Relaxed structures: amorphous Si49Al32P19 oxide

A learned potential made each cell by melting and quenching, and DFT then relaxed it at 0 K.

A cell of the glass, with its volume free (Al11O68P7Si17), relaxed in r2SCAN+rVV10:
103
Lattice="11.4072 0 0 0 11.4072 0 0 0 11.4072" pbc="T T T"
O 6.016 10.021 0.028
Si 7.895 6.302 0.077
O 1.379 2.765 0.228
O 1.552 6.825 0.161
O 6.387 6.69 0.413
O 10.02 8.946 0.569
O 3.669 9.536 0.768
Al 2.611 5.749 1.038
P 5.072 9.795 1.239
O 6 3.715 1.297
O 10.314 3.972 1.296
O 8.866 6.238 1.395
Al 0.543 3.388 1.577
Al 5.413 6.968 1.774
O 3.769 6.636 1.889
O 1.675 4.72 2.133
O 5.626 8.702 2.112
O 5.109 11.092 2.089
Si 9.456 4.939 2.215
Si 9.998 8.977 2.153
O 7.116 1.359 2.629
Al 6.87 3.052 2.633
O 8.399 9.077 2.69
O 10.581 10.429 2.709
O 0.495 2.249 2.837
O 8.079 4.288 2.898
O 10.759 7.905 3.039
Si 6.038 0.363 3.237
O 5.976 6.234 3.31
O 10.354 5.429 3.446
Al 2.057 4.993 3.858
O 6.861 10.571 4.029
Si 11.045 6.714 4.142
P 7.959 9.508 4.107
O 5.016 1.142 4.214
P 10.634 10.746 4.239
O 6.169 3.471 4.287
Al 7.014 5.1 4.32
O 3.716 5.233 4.292
O 1.182 6.411 4.322
Si 0.666 2.054 4.395
O 10.587 0.797 4.496
Si 4.745 6.391 4.462
O 1.967 3.366 4.652
O 4.109 7.897 4.69
O 9.226 10.137 4.78
O 1.711 0.892 4.867
O 7.484 8.363 4.923
O 0.323 9.963 4.923
Si 5.392 2.345 5.261
O 11.098 3.067 5.297
O 8.353 5.362 5.256
O 10.319 7.023 5.568
O 5.851 6.14 5.676
Al 1.639 10.85 5.818
O 4.186 3.016 6.044
O 3.111 9.782 5.994
P 3.953 8.523 6.141
Si 2.609 3.42 6.188
O 6.384 1.625 6.297
O 8.703 2.64 6.315
Si 9.237 6.074 6.369
Al 6.765 7.55 6.367
Si 10.188 3.251 6.601
O 5.399 8.711 6.638
O 2.275 4.903 6.677
O 3.295 7.487 7.026
Si 7.8 1.558 7.067
O 10.031 4.815 7.086
O 1.971 2.364 7.206
O 8.193 7.011 7.215
O 8.355 0.075 7.293
O 0.901 11.369 7.294
O 10.806 2.273 7.737
Al 2.751 6.045 7.849
Si 0.804 1.452 7.883
O 7.479 2.188 8.597
Al 8.45 10.469 8.723
O 3.825 4.999 8.787
O 6.881 9.711 8.935
O 1.768 6.766 9.08
O 9.695 9.461 9.311
O 1.016 1.392 9.46
O 4.202 10.009 9.505
O 5.937 0.619 9.779
O 3.258 2.74 9.833
Si 5.719 10.345 9.806
P 7.314 1.328 9.865
O 8.417 0.324 10.022
P 3.927 4.11 10
O 5.447 3.816 10.105
O 11.105 7.449 10.114
P 1.228 7.523 10.268
O 1.661 8.986 10.299
Si 9.799 8.365 10.442
O 8.548 7.352 10.46
Si 2.06 1.796 10.6
Al 2.912 10.169 10.679
O 7.788 4.785 10.884
O 2.698 0.418 11.1
O 7.314 2.271 11.059
Si 6.607 3.753 11.234
O 3.451 4.789 11.246

A cell of the glass, with its volume free (Al12O67P6Si17), relaxed in r2SCAN+rVV10:
102
Lattice="11.3597 0 0 0 11.3597 0 0 0 11.3597" pbc="T T T"
Al 0.414 0.964 0.041
O 0.48 8.233 0.029
O 11.21 10.678 0.081
O 5.565 4.213 0.244
O 3.225 5.555 0.161
Al 9.369 5.462 0.419
Si 4.818 5.618 0.363
O 5.203 9.04 0.462
O 3.557 11.164 0.473
O 3.727 2.468 0.605
Si 5.392 2.634 0.623
O 1.07 4.157 0.57
O 8.441 1.404 0.693
O 8.131 9.24 0.949
Si 2.083 5.188 1.247
O 10.029 6.838 1.222
Si 3.169 1.157 1.311
O 1.514 1.229 1.445
Al 9.578 2.426 1.382
Si 4.226 10.013 1.401
Si 0.064 7.509 1.525
O 9.345 4.162 1.645
O 5.099 6.343 1.746
O 1.308 6.502 1.731
Al 6.648 9.17 1.798
O 5.902 2.215 2.114
O 3.114 9.304 2.287
O 5.588 10.596 2.255
O 10.67 1.634 2.51
O 2.712 4.482 2.555
O 0.232 8.696 2.565
O 3.655 0.91 2.816
Si 0.78 1.347 3.013
O 7.325 5.566 2.965
Si 6.07 6.502 3.045
Al 5.377 0.876 3.076
O 6.403 8.073 3.08
Al 8.877 4.887 3.243
Al 1.632 9.467 3.177
O 1.135 11.196 3.556
O 1.589 2.476 3.836
O 10.016 6.034 3.915
Si 2.099 4.015 3.979
O 8.902 3.509 4.298
O 5.069 6.021 4.282
O 0.918 4.91 4.497
O 5.751 0.643 4.78
O 1.76 9.219 4.933
O 3.392 4.266 5.003
Si 11.012 5.744 5.141
P 4.106 5.607 5.402
Al 1.261 10.904 5.376
O 11.195 0.832 5.488
O 3.083 6.709 5.575
Si 8.906 3.957 5.845
O 2.727 0.308 5.902
O 0.28 7.014 5.887
Al 1.773 7.808 6.009
O 7.619 4.875 6.101
P 5.971 0.157 6.187
O 10.279 4.765 6.216
O 5.889 9.972 6.203
O 6.38 7.591 6.488
O 7.284 0.665 6.709
O 4.896 5.324 6.657
O 8.928 2.652 6.795
P 11.028 0.488 6.959
Al 6.574 5.887 6.953
O 0.493 10.566 7.043
O 4.932 0.68 7.202
Si 3.305 0.552 7.341
P 6.51 8.872 7.301
O 9.619 0.254 7.492
Si 8.434 1.413 7.632
O 2.183 8.382 7.654
O 7.843 9.311 7.696
O 0.23 1.636 7.833
O 2.83 1.925 8.047
O 5.403 8.864 8.408
O 2.956 10.661 8.394
O 7.041 5.926 8.606
P 2.373 9.301 8.82
Si 1.441 2.06 8.86
O 8.101 1.759 9.111
O 1.031 3.53 9.369
O 0.906 9.575 9.435
O 3.255 8.732 9.916
Si 7.034 6.517 10.045
O 1.478 1.032 10.077
O 7.234 8.157 10.138
Al 5.061 8.457 10.098
O 9.822 9.106 10.155
O 7.593 10.731 10.218
O 10.36 4.923 10.458
O 5.358 6.635 10.483
Al 7.554 1.075 10.621
P 11.256 9.399 10.63
Si 0.11 3.828 10.676
Si 8.216 9.377 10.703
O 5.949 1.683 10.847
O 7.796 5.818 11.212
O 10.781 2.409 11.254

A cell of the glass, with its volume free (Al11O68P7Si17), relaxed in r2SCAN+rVV10:
103
Lattice="11.2056 0 0 0 11.2056 0 0 0 11.2056" pbc="T T T"
O 1.398 5.959 0.252
Si 5.648 7.916 0.319
O 9.058 2.046 0.439
O 2.158 8.992 0.517
O 3.756 4.821 0.683
O 8.235 6.476 0.677
Si 10 3.306 0.76
O 4.591 8.986 0.912
Si 1.492 1.643 1.038
O 0.229 2.58 1.189
Al 6.808 5.232 1.181
Si 2.513 5.668 1.306
O 1.406 0.034 1.423
O 5.939 6.808 1.437
P 3.208 8.622 1.537
O 2.689 2.336 1.848
O 3.159 7.12 1.831
O 9.459 4.232 1.959
Al 7.909 7.612 2.199
O 9.607 8.138 2.336
O 6.506 4.085 2.429
O 1.96 4.843 2.568
O 7.147 9.063 2.752
O 3.103 9.447 2.794
Al 1.567 10.299 2.943
Si 2.649 3.462 3.072
O 0.572 8.874 3.192
O 7.851 6.288 3.366
O 4.135 3.8 3.457
Al 9.078 4.892 3.485
P 10.291 8.857 3.461
O 9.863 10.33 3.648
Si 5.712 3.767 3.822
O 1.303 0.255 4.1
O 5.598 10.75 4.107
Si 6.598 9.465 4.223
O 1.783 2.846 4.279
O 5.903 2.227 4.393
O 8.65 1.194 4.514
O 8.377 3.783 4.563
O 10.206 5.703 4.553
Al 6.72 6.483 4.776
O 6.023 8.077 4.85
O 9.929 8.243 4.836
Si 2.031 1.385 4.948
O 5.904 4.984 4.883
Si 5.22 0.873 4.994
O 3.61 1.101 4.988
Si 9.097 10.947 5.004
O 7.836 9.968 5.228
Si 8.654 2.524 5.452
Si 9.668 6.779 5.565
O 8.067 6.613 6.086
O 10.099 2.535 6.245
O 10.121 11.135 6.28
O 1.272 1.329 6.365
O 5.584 0.455 6.516
O 7.506 2.367 6.567
Si 10.926 1.275 6.851
O 10.437 6.96 6.95
O 3.266 10.061 7.132
O 2.5 5.04 7.265
O 1.273 8.506 7.475
Al 4.807 10.79 7.729
Al 7.44 6.217 7.772
O 5.748 6.855 7.779
Si 7.427 2.981 8.044
O 7.494 4.559 7.991
Si 11.127 7.757 8.129
P 2.525 9.14 8.071
O 2.858 2.616 8.228
O 3.455 7.851 8.282
P 2.734 4.154 8.39
O 5.494 9.274 8.443
O 11.198 1.357 8.453
O 5.907 2.563 8.641
P 5.003 7.852 8.615
O 10.266 9.118 8.569
O 8.482 2.24 8.956
Al 1.38 2.131 9.128
O 8.173 7.021 9.121
O 4.571 0.525 9.209
O 3.921 4.659 9.298
O 0.193 6.761 9.303
O 1.424 4.007 9.399
O 2.258 9.866 9.356
P 5.437 1.638 9.781
O 8.817 10.756 9.854
P 9.922 9.745 9.953
O 4.98 7.384 10.099
Al 0.402 5.304 10.226
Al 8.351 1.233 10.326
O 6.587 1.062 10.569
O 1.784 1.227 10.63
Si 8.26 7.516 10.611
O 11.117 10.347 10.608
O 4.558 2.538 10.703
Si 4.646 4.204 10.703
O 10.322 4.278 10.712
O 9.536 8.517 10.819
O 6.162 4.672 10.859
Al 1.599 10.499 10.91
O 7.042 8.557 11.04

A cell of the glass, with its volume free (Al11O68P7Si17), relaxed in r2SCAN+rVV10:
103
Lattice="11.2982 0 0 0 11.2982 0 0 0 11.2982" pbc="T T T"
O 2.859 1.957 0.498
Si 5.91 7.607 0.527
O 10.741 7.668 0.531
Si 6.159 10.394 0.645
O 7.724 10.789 0.628
Al 3.431 0.309 0.685
O 5.138 0.26 1.015
P 2.712 3.405 0.981
O 1.413 3.959 1.315
O 5.981 8.976 1.424
O 9.643 2.657 1.527
O 6.18 6.39 1.588
O 3.792 3.667 2.049
O 2.663 10.774 1.959
Si 10.756 7.795 2.154
O 9.607 8.897 2.446
O 0.951 8.328 2.534
O 10.579 6.385 2.808
Si 9.282 2.65 3.095
Si 6.551 6.117 3.12
O 7.661 2.268 3.199
O 6.131 4.522 3.42
Si 2.467 11.065 3.496
Al 4.342 3.957 3.622
O 1.291 0.848 3.711
O 7.972 6.352 3.678
O 9.44 4.044 3.807
O 3.047 7.396 3.85
Si 9.256 9.579 3.883
O 7.965 10.547 3.903
O 10.094 1.575 3.976
Al 9.553 5.726 4.005
O 5.447 6.952 4.038
Si 1.673 8.297 3.956
Si 6.628 3.033 4.123
O 3.873 0.262 4.199
O 5.109 2.586 4.339
O 10.635 10.375 4.271
O 2.107 9.76 4.386
Si 11.208 0.564 4.525
O 3.781 5.218 4.711
P 4.1 6.717 4.744
O 8.947 8.443 4.971
O 0.777 7.612 5.094
Al 7.203 10.388 5.442
P 4.466 0.129 5.624
O 5.987 0.356 5.555
O 7.331 3.3 5.591
O 10.224 6.04 5.621
O 0.308 0.719 6.071
O 4.163 7.304 6.131
O 4.251 10.021 6.134
P 11.164 7.065 6.226
O 6.694 8.914 6.268
O 3.811 1.226 6.475
Al 8.661 8.554 6.711
O 8.573 10.424 6.73
O 10.476 8.203 6.931
Al 5.128 8.616 6.981
P 7.298 2.853 7.055
O 7.907 1.456 7.171
O 0.845 6.368 7.179
O 5.894 2.904 7.583
Si 0.493 0.786 7.675
O 8.246 3.779 7.763
Si 8.749 0.234 7.889
Al 4.416 1.999 7.927
O 0.885 2.299 8.077
O 10.253 0.584 8.237
O 8.258 7.856 8.241
O 1.42 10.887 8.26
O 5.721 7.352 8.43
O 4.234 9.258 8.527
O 3.437 3.223 8.736
O 4.886 0.653 8.868
O 10.327 4.707 8.897
Al 1.041 6.654 8.87
O 3.897 5.671 9.032
Al 0.307 3.522 9.15
Si 8.784 4.386 9.222
Si 7.208 7.115 9.162
O 2.312 7.867 9.21
O 1.605 4.871 9.333
O 8.042 11.142 9.28
O 7.712 5.564 9.412
Al 4.122 7.443 9.38
Al 1.963 9.708 9.424
P 3.146 4.481 9.513
O 10.949 7.543 9.481
Si 4.625 10.53 9.495
O 8.708 3.213 10.364
O 5.843 10.011 10.375
O 3.229 10.611 10.426
O 9.544 9.42 10.508
P 10.819 8.563 10.596
O 0.695 9.517 10.641
O 11.279 2.803 10.66
O 7.103 7.613 10.713
Si 8.77 10.874 10.718
O 3.394 4.246 11.015
O 9.76 0.774 11.053
O 4.505 7.467 11.066
Si 9.87 2.391 11.257

A cell of the glass, with its volume free (Al10O64P6Si17), relaxed in r2SCAN+rVV10:
97
Lattice="11.1575 0 0 0 11.1575 0 0 0 11.1575" pbc="T T T"
O 5.954 9.887 0.094
O 1.132 10.357 0.398
P 4.684 10.626 0.445
P 8.449 2.505 0.461
O 1.953 6.188 0.533
Si 7.033 8.683 0.573
O 3.619 9.579 0.805
O 8.355 9.527 0.874
O 5.149 3.667 0.957
O 8.76 1.279 1.247
O 8.477 3.804 1.318
Si 2.094 9.597 1.443
O 4.829 0.333 1.703
O 0.931 4.086 1.927
O 6.453 8.046 1.947
Al 8.917 10.751 1.912
O 2.758 2.283 2.028
Al 2.458 6.531 2.121
O 1.975 8.238 2.195
Si 5.001 4.529 2.316
O 4.064 5.775 2.269
O 0.388 1.717 2.481
P 1.441 2.882 2.549
O 10.525 10.475 2.46
Si 8.137 4.769 2.592
O 6.514 5.169 2.644
Al 3.521 0.882 2.722
O 8.602 6.285 2.679
O 2.093 10.847 2.682
Si 0.484 0.201 3.131
Al 7.032 6.991 3.152
O 7.896 10.913 3.378
O 4.884 3.456 3.558
O 1.889 5.991 3.639
O 8.456 3.884 3.919
O 6.67 1.793 4.041
O 1.754 3.019 4.103
O 4.239 1.198 4.268
O 10.521 5.374 4.341
P 7.602 0.625 4.575
P 5.225 2.336 4.596
O 0.392 0.324 4.7
Si 0.821 6.002 4.749
O 6.781 7.177 4.88
Si 9.561 4.302 4.996
O 8.853 1.172 5.219
O 0.449 7.473 5.281
O 10.562 3.046 5.383
Si 1.107 3.328 5.552
O 6.758 11.052 5.609
Al 10.565 1.186 5.829
O 1.288 4.882 5.924
O 5.32 2.767 5.98
O 4.429 6.991 6.108
Si 5.987 7.505 6.231
O 8.84 4.854 6.377
O 1.285 2.119 6.535
Si 11.153 7.865 6.769
O 6.264 8.941 6.855
O 10.074 8.997 6.898
Si 6.683 10.486 7.194
O 10.693 0.572 7.437
O 10.517 6.406 7.35
O 1.379 8.092 7.548
Si 4.344 6.279 7.591
O 3.908 4.778 7.73
P 9.482 5.373 7.711
O 6.049 6.545 7.759
O 5.509 0.112 7.926
O 8.087 10.607 7.919
Al 9.802 10.311 8.039
Al 1.294 1.247 8.133
O 3.059 1.891 8.289
O 10.098 4.106 8.309
O 8.473 5.964 8.627
O 3.659 7.293 8.649
Al 3.476 3.513 8.83
Al 4.477 1.062 8.89
Si 2.055 7.497 8.888
O 1.733 10.919 8.937
O 1.413 6.055 9.154
O 0.548 2.305 9.295
Al 6.943 6.371 9.379
O 5.016 2.749 9.513
O 10.54 9.889 9.562
Si 10.698 3.402 9.709
O 1.745 8.546 10.045
Si 0.936 9.975 9.955
O 6.373 4.921 10.123
O 2.677 4.067 10.231
O 4.247 0.304 10.443
O 9.394 2.716 10.451
Si 1.574 5.189 10.548
O 7.072 7.67 10.482
Si 5.85 3.528 10.668
O 0.051 4.565 10.654
O 7.057 2.414 10.99

A cell of the glass, with its volume free (Al11O68P7Si17), relaxed in r2SCAN+rVV10:
103
Lattice="11.3434 0 0 0 11.3434 0 0 0 11.3434" pbc="T T T"
Si 4.345 0.863 0.049
O 5.747 0.033 0.139
O 8.76 7.674 0.144
Si 5.909 9.762 0.067
O 2.596 4.057 0.215
O 4.451 9.078 0.198
O 10.394 1.267 0.34
Si 1.039 7.694 0.46
O 9.926 9.968 0.533
O 1.802 9.114 0.59
O 4.469 2.254 0.825
O 3.232 11.282 0.794
Si 3.219 9.665 1.095
Si 3.796 3.651 1.248
O 6.774 6.483 1.212
O 6.893 9.189 1.207
Si 9.9 0.029 1.261
O 4.899 4.797 1.299
Si 7.709 7.769 1.371
O 8.361 0.417 1.727
O 0.399 7.268 1.859
Si 6.013 5.487 2.245
O 10.903 11.243 2.543
O 3.464 9.201 2.62
O 3.256 3.478 2.768
O 9.921 3.901 2.811
O 8.373 7.832 2.829
O 6.985 4.361 2.852
O 6.164 0.248 3.112
P 7.686 0.448 3.14
O 5.29 6.34 3.4
Al 8.28 3.522 3.53
Al 11.312 7.411 3.497
O 8.037 1.791 3.741
O 10.572 9.035 3.758
P 11.175 10.439 3.853
O 8.277 10.612 3.898
O 1.336 10.315 4.032
P 10.415 4.417 4.183
O 10.757 5.909 4.184
Al 8.037 8.879 4.158
Al 2.734 9.19 4.181
Si 3.353 3.715 4.336
O 6.174 9.001 4.362
O 1.479 7.656 4.481
Al 5.516 10.629 4.477
O 0.281 3.639 4.698
O 2.71 5.188 4.667
Al 5.388 7.419 4.711
O 3.768 10.665 4.834
O 10.545 11.272 4.937
O 2.64 2.38 4.985
O 9.136 4.132 5.015
O 4.79 3.643 5.099
O 3.678 7.749 5.237
Si 2.44 6.619 5.348
O 8.661 8.21 5.631
Al 2.985 0.692 5.7
O 6.363 0.139 5.832
Al 1.032 2.629 5.944
O 6.401 6.859 5.969
O 1.339 0.83 6.186
Al 11.046 0.456 6.529
Si 5.121 4.022 6.64
O 6.781 4.055 6.601
Si 7.797 7.297 6.606
O 1.719 6.272 6.824
O 10.783 2.194 6.883
O 1.865 3.745 7.083
O 4.435 5.386 7.106
O 8.501 5.865 7.073
O 3.81 0.668 7.195
P 6.59 11.12 7.282
O 5.763 9.849 7.535
O 10.608 10.54 7.559
O 8.062 10.846 7.591
P 7.647 4.737 7.699
O 11.125 4.882 7.722
P 1.299 5.019 7.689
O 4.741 2.983 7.831
O 7.538 8.032 8.026
Al 10.285 3.351 8.115
O 8.593 3.704 8.248
O 6.165 0.879 8.256
Si 4.582 1.461 8.318
Si 6.182 8.65 8.62
Si 9.401 10.606 8.562
O 6.699 5.294 8.743
Al 5.03 5.96 8.664
O 4.965 7.67 8.698
O 1.765 5.188 9.128
O 9.451 0.619 9.494
O 9.326 9.297 9.457
O 10.722 2.738 9.699
O 0.643 0.517 9.834
O 4.069 1.223 9.818
O 4.174 5.387 10.008
O 6.556 9.421 9.974
P 10.776 1.272 10.141
Si 2.692 5.316 10.521
O 11.224 7.941 10.686
Si 9.821 8.697 10.862
O 2.082 6.602 11.249
